Relaxed structures: amorphous Al55Si45 oxynitride with 29% N

A learned potential made each cell by melting and quenching, and DFT then relaxed it at 0 K.

A cell of the glass, with its volume free (Al21N17O42Si18), relaxed in r2SCAN+rVV10:
98
Lattice="10.3524 0 0 0 10.3524 0 0 0 10.3524" pbc="T T T"
Si 10.303 7.915 0.207
N 8.095 5.194 0.376
N 0.38 9.543 0.378
N 4.363 6.427 0.471
Al 2.859 7.561 0.537
O 7.962 0.44 0.614
Si 6.746 4.317 0.848
N 5.557 1 0.856
Al 9.312 3.84 0.924
Si 3.999 1.583 1.077
O 2.546 4.312 1.135
Al 9.672 0.413 1.223
N 2.776 0.413 1.32
O 6.645 7.763 1.258
Si 6.994 1.401 1.611
O 10.128 2.178 1.587
N 7.513 3.014 1.608
O 9.649 7.352 1.558
O 5.823 4.744 2.165
O 4.132 2.711 2.292
N 2.771 8.08 2.333
N 10.116 4.653 2.448
Al 4.641 6.101 2.355
Si 2.901 3.794 2.641
Si 2.977 9.731 2.738
Si 9.712 6.295 2.791
O 9.449 10.163 2.853
Si 0.2 3.092 2.967
Al 6.833 7.636 2.986
O 3.204 5.353 3.235
N 6.952 1.2 3.331
Al 6.348 3.303 3.395
N 1.768 2.896 3.527
N 8.199 6.522 3.486
O 5.333 7.038 3.567
Al 2.364 6.928 3.737
O 0.519 7.227 3.686
Al 0.199 9.099 3.813
O 1.677 10.176 3.806
N 4.255 10.186 3.765
Si 5.885 0.051 4.048
O 9.642 2.352 4.136
O 6.84 9.028 4.189
Al 8.684 0.757 4.28
O 5.029 3.412 4.493
O 7.493 4.003 4.578
Al 1.907 1.526 4.78
Si 7.873 5.609 4.843
O 9.576 9.74 5.154
O 2.604 7.243 5.396
O 9.338 5.056 5.457
Al 8.889 3.168 5.576
O 5.751 0.536 5.653
O 3.466 1.725 5.672
Al 4.038 10.323 5.758
O 8.108 1.553 5.867
Si 4.277 3.196 5.875
O 6.977 6.436 5.882
O 3.134 4.311 6.029
Al 6.527 8.13 5.963
O 0.986 1.275 6.21
O 4.827 8.569 6.157
O 9.655 7.554 6.325
Si 3.318 8.035 6.637
Si 9.255 9.051 6.66
Al 9.875 5.985 6.835
N 2.665 9.611 6.789
Al 7.039 0.574 6.875
N 7.619 9.221 6.98
O 9.78 3.257 7.08
O 5.26 3.156 7.168
Al 2.744 5.387 7.301
Si 1.357 0.219 7.392
O 1.003 5.784 7.636
O 3.512 6.893 7.747
O 10.328 9.71 7.68
O 8.747 5.364 8.147
O 6.306 1.031 8.439
Si 9.22 3.706 8.48
Al 6.112 2.825 8.614
N 1.687 0.966 8.939
O 7.834 3.019 8.863
N 2.703 4.419 8.86
O 6.599 6.675 9.138
Al 1.977 2.74 9.303
Al 1.172 5.291 9.36
Si 8.116 6.253 9.435
O 9.184 7.495 9.439
O 5.49 8.899 9.627
N 0.074 3.796 9.7
O 2.774 8.872 9.773
Al 6.317 0.008 9.88
O 5.635 3.962 9.994
O 3.581 2.452 10.12
Al 3.868 4.492 10.235
Si 1.934 10.165 10.21
O 1.236 6.819 10.326
Si 5.72 7.462 10.294

A cell of the glass, with its volume free (Al23N17O43Si17), relaxed in r2SCAN+rVV10:
100
Lattice="10.3905 0 0 0 10.3905 0 0 0 10.3905" pbc="T T T"
O 8.02 1.416 0.148
N 0.841 2.06 0.079
Si 5.901 9.218 0.07
Al 7.928 3.182 0.204
Al 9.767 5.97 0.224
Si 0.85 0.362 0.293
Al 2.622 2.355 0.638
Al 1.823 6.958 0.655
O 2.481 0.397 0.801
O 1.038 5.268 0.79
O 7.394 9.173 0.838
O 4.662 9.108 1.111
O 4.693 4.895 1.472
Al 7.812 0.388 1.623
O 9.692 7.016 1.611
Al 8.055 7.579 1.616
O 10.362 10.154 1.556
O 7.553 3.714 1.815
Si 3.28 9.606 1.781
N 2.261 8.264 1.934
Al 6.322 4.952 2.285
N 6.617 6.677 2.287
N 2.652 3.087 2.378
Al 1.209 4.482 2.373
O 6.353 0.774 2.464
O 8.973 1.278 2.812
O 2.468 5.694 2.817
N 3.716 0.375 3.032
Si 10.316 0.29 3.14
Al 8.761 3.078 3.116
Al 3.767 4.456 3.07
O 8.124 8.61 3.205
O 1.12 1.323 3.379
Si 2.679 1.682 3.414
N 10.096 4.284 3.365
Al 2.019 7.292 3.503
O 5.473 3.956 3.597
Si 5.363 0.399 3.661
Al 6.559 7.811 3.67
O 5.498 9.209 4.137
N 0.018 9.613 4.418
O 7.813 3.148 4.504
N 0.371 6.853 4.477
Al 9.237 8.117 4.523
Si 9.773 5.432 4.603
O 8.299 6.266 4.688
O 3.269 2.111 4.85
Si 6.271 3.168 4.9
O 3.272 4.616 4.915
N 5.798 1.449 5.037
O 5.898 7.052 5.139
N 3.003 7.532 5.077
Al 4.638 8.294 5.62
Si 2.725 3.301 5.78
O 1.182 3 5.918
Al 7.023 5.938 5.92
O 8.113 8.657 5.889
Al 1.351 7.265 5.999
Si 0.488 9.918 6.043
O 9.667 4.872 6.147
Al 3.53 5.971 6.05
N 6.179 4.274 6.177
O 1.99 0.049 6.316
Si 5.676 0.727 6.585
O 9.625 0.35 6.711
N 4.599 9.843 6.675
Al 0.005 3.585 6.988
O 1.988 5.951 6.994
N 0.447 8.457 6.966
Si 8.445 9.663 7.087
O 3.461 3.593 7.168
O 4.544 6.846 7.158
O 7.174 0.331 7.404
Si 3.097 10.086 7.502
O 5.437 1.889 7.747
O 7.274 5.989 7.755
Al 6.42 4.3 7.934
O 9.586 2.568 8.18
Al 3.851 2.44 8.395
O 2.921 8.751 8.416
O 2.974 0.989 8.452
O 8.783 8.877 8.496
O 0.958 4.163 8.555
Si 0.028 8.47 8.621
Al 1.676 5.77 8.706
Al 4.102 7.512 8.714
Al 6.841 1.336 8.995
O 7.035 3.144 9.096
Si 6.773 6.607 9.211
Si 0.045 3.112 9.447
O 5.653 5.238 9.383
N 5.783 7.922 9.386
O 0.58 9.793 9.447
N 0.501 7.033 9.453
O 5.758 0.269 9.792
N 3.183 6.208 9.799
N 3.754 3.303 9.969
O 8.006 6.464 10.229
O 9.383 4.119 10.277
Si 4.221 4.891 10.282

A cell of the glass, with its volume free (Al21N17O42Si18), relaxed in r2SCAN+rVV10:
98
Lattice="10.3638 0 0 0 10.3638 0 0 0 10.3638" pbc="T T T"
O 7.832 7.972 0.148
Si 5.382 4.802 0.523
Al 10.188 9.773 0.498
N 6.818 3.848 0.634
Si 0.538 4.402 0.594
O 1.199 0.499 0.693
O 5.54 6.382 0.695
N 1.358 5.839 0.781
N 2.871 2.182 1.107
Al 5.223 10.091 1.398
O 5.958 1.26 1.596
Si 6.209 2.799 1.831
O 3.548 9.979 1.796
Si 2.441 0.731 1.891
O 0.31 3.532 1.937
Al 7.907 8.468 1.89
N 4.832 3.984 1.961
O 9.201 9.672 1.972
O 6.143 8.79 2.228
Si 3.286 3.342 2.342
Si 1.738 6.063 2.4
O 8.896 1.826 2.54
O 2.49 7.423 2.742
O 2.566 4.708 2.773
O 8.543 4.471 3.003
O 1.517 1.052 3.142
Si 9.523 3.217 3.074
O 0.399 5.937 3.346
O 8.028 7.615 3.381
O 6.458 2.963 3.494
Al 9.241 0.435 3.553
Al 5.473 4.489 3.64
O 3.59 2.555 3.707
O 6.388 5.953 3.715
Al 6.033 7.802 3.812
Al 8.244 5.908 3.881
Al 2.748 8.033 4.372
O 9.979 2.796 4.616
O 4.428 7.265 4.601
Si 1.731 0.479 4.681
O 7.782 0.61 4.678
N 3.035 9.796 4.7
N 0.141 10.194 4.762
Al 6.712 2.016 4.983
Si 0.549 6.096 4.985
O 6.032 9.123 5.127
O 4.682 4.439 5.195
N 1.13 7.64 5.294
Al 3.711 2.81 5.476
O 1.735 5.13 5.527
N 9.281 5.873 5.465
O 5.092 1.483 5.632
O 2.093 1.756 5.737
Al 4.507 10.035 5.707
Si 0.068 8.85 5.798
Al 5.02 6.109 5.853
Al 7.469 9.751 5.948
N 7.713 3.138 6.04
Si 9.397 2.77 6.197
N 8.734 8.498 6.179
N 6.826 6.053 6.409
Si 8.373 6.857 6.507
Si 7.08 4.416 6.965
N 9.436 1.165 7.078
Al 2.381 5.308 7.134
O 3.742 6.531 7.07
N 0.077 3.625 7.21
O 0.778 9.307 7.243
Al 1.587 2.591 7.296
N 3.154 3.565 7.329
N 4.295 9.435 7.419
O 6.963 0.145 7.645
O 5.723 3.886 7.621
Si 0.275 0.26 8.003
O 9.077 6.787 8.082
Si 4.128 7.886 8.076
O 8.082 4.545 8.247
Al 9.912 5.048 8.233
Si 8.309 0.858 8.34
Si 4.46 3.305 8.42
O 1.199 5.887 8.367
Al 5.256 0.117 8.545
O 5.628 7.418 8.536
N 1.532 1.23 8.593
O 4.713 1.759 8.836
Al 9.108 8.125 9.222
N 9.353 10.049 9.161
O 3.063 7.764 9.295
O 7.978 1.986 9.387
O 4.345 4.328 9.708
Al 8.072 3.657 9.765
Al 1.6 6.989 9.755
O 1.258 3.379 9.91
Si 1.79 1.881 10.129
O 9.545 4.646 10.07
Al 6.043 7.781 10.146
O 5.552 9.565 10.103
O 0.264 8.155 10.181

A cell of the glass, with its volume free (Al21N17O42Si18), relaxed in r2SCAN+rVV10:
98
Lattice="10.6043 0 0 0 10.6043 0 0 0 10.6043" pbc="T T T"
Si 0.741 4.168 0.285
O 9.877 4.856 0.335
Si 3.106 6.056 0.34
O 1.621 0.723 0.601
O 4.203 4.95 0.596
Al 5.385 3.788 0.683
O 4.002 7.516 0.711
Si 1.825 9.646 0.651
N 0.37 8.799 0.864
N 7.502 0.362 0.984
O 6.987 4.652 1.021
Si 8.563 1.676 1.333
O 1.129 3.354 1.613
O 2.186 6.225 1.759
O 9.939 1.197 1.938
O 2.851 9.399 1.892
Al 1 1.692 2.102
Al 4.563 8.344 2.266
Si 7.336 9.843 2.258
N 6.413 8.437 2.425
O 5.452 3.442 2.482
Al 10.372 8.45 2.53
O 8.034 2.768 2.679
Al 7.026 4.292 2.71
O 8.768 9.092 2.691
Si 2.744 5.718 3.158
O 9.746 6.901 3.334
O 3.09 4.137 3.353
O 4.121 6.671 3.419
Al 7.826 7.543 3.373
O 7.141 0.382 3.549
O 7.02 5.864 3.565
O 4.441 9.778 3.567
Al 2.67 10.057 3.562
N 1.672 0.997 3.66
O 0.978 8.965 3.669
Si 4.431 3.325 3.767
O 4.427 1.79 4.24
O 1.566 6.03 4.194
Al 8.141 1.773 4.263
Al 5.484 0.36 4.356
Al 5.466 6.093 4.494
Si 0.047 6.319 4.617
N 9.807 2.046 4.869
N 5.193 4.328 4.911
Si 0.704 1.256 5.028
O 7.872 8.005 5.089
O 10.045 5.018 5.329
Si 1.03 8.993 5.312
O 2.7 9.107 5.318
O 5.393 7.518 5.617
N 6.871 2.075 5.683
N 0.221 7.584 5.792
Al 10.318 3.419 5.927
N 6.096 10.114 5.895
Si 6.693 8.534 6.004
N 0.489 10.419 5.988
O 1.354 2.56 6.06
Si 5.975 3.471 6.136
Al 3.844 8.201 6.314
O 7.096 4.59 6.583
O 3.027 6.77 6.697
Si 6.956 0.731 6.768
O 8.491 0.475 7.162
Al 2.777 2.881 7.186
O 4.782 2.99 7.192
Si 10.385 7.233 7.372
Al 10.028 10.373 7.451
O 9.43 3.565 7.578
N 8.9 6.414 7.572
O 2.417 4.477 7.652
Si 8.265 4.845 7.659
N 6.922 8.461 7.736
O 4.306 8.946 7.85
Si 2.454 6.02 7.987
N 9.839 8.669 8.242
N 6.163 0.641 8.345
O 0.935 6.579 8.263
N 2.943 1.585 8.411
Si 5.75 9.548 8.442
Si 8.24 7.739 8.462
O 10.598 0.852 8.729
Al 4.676 1.908 8.711
Al 9.725 2.385 9.007
O 7.564 4.753 9.07
O 3.358 6.649 9.253
Al 1.58 1.375 9.5
O 0.642 2.955 9.729
Al 3.908 8.359 9.7
O 2.442 9.325 9.816
O 5.431 9.257 9.984
Al 6.788 1.269 10.137
O 8.381 7.686 10.083
Al 9.967 8.409 10.1
N 5.4 2.37 10.267
O 1.821 5.18 10.273
N 8.45 2.425 10.356
Al 8.283 4.326 10.551
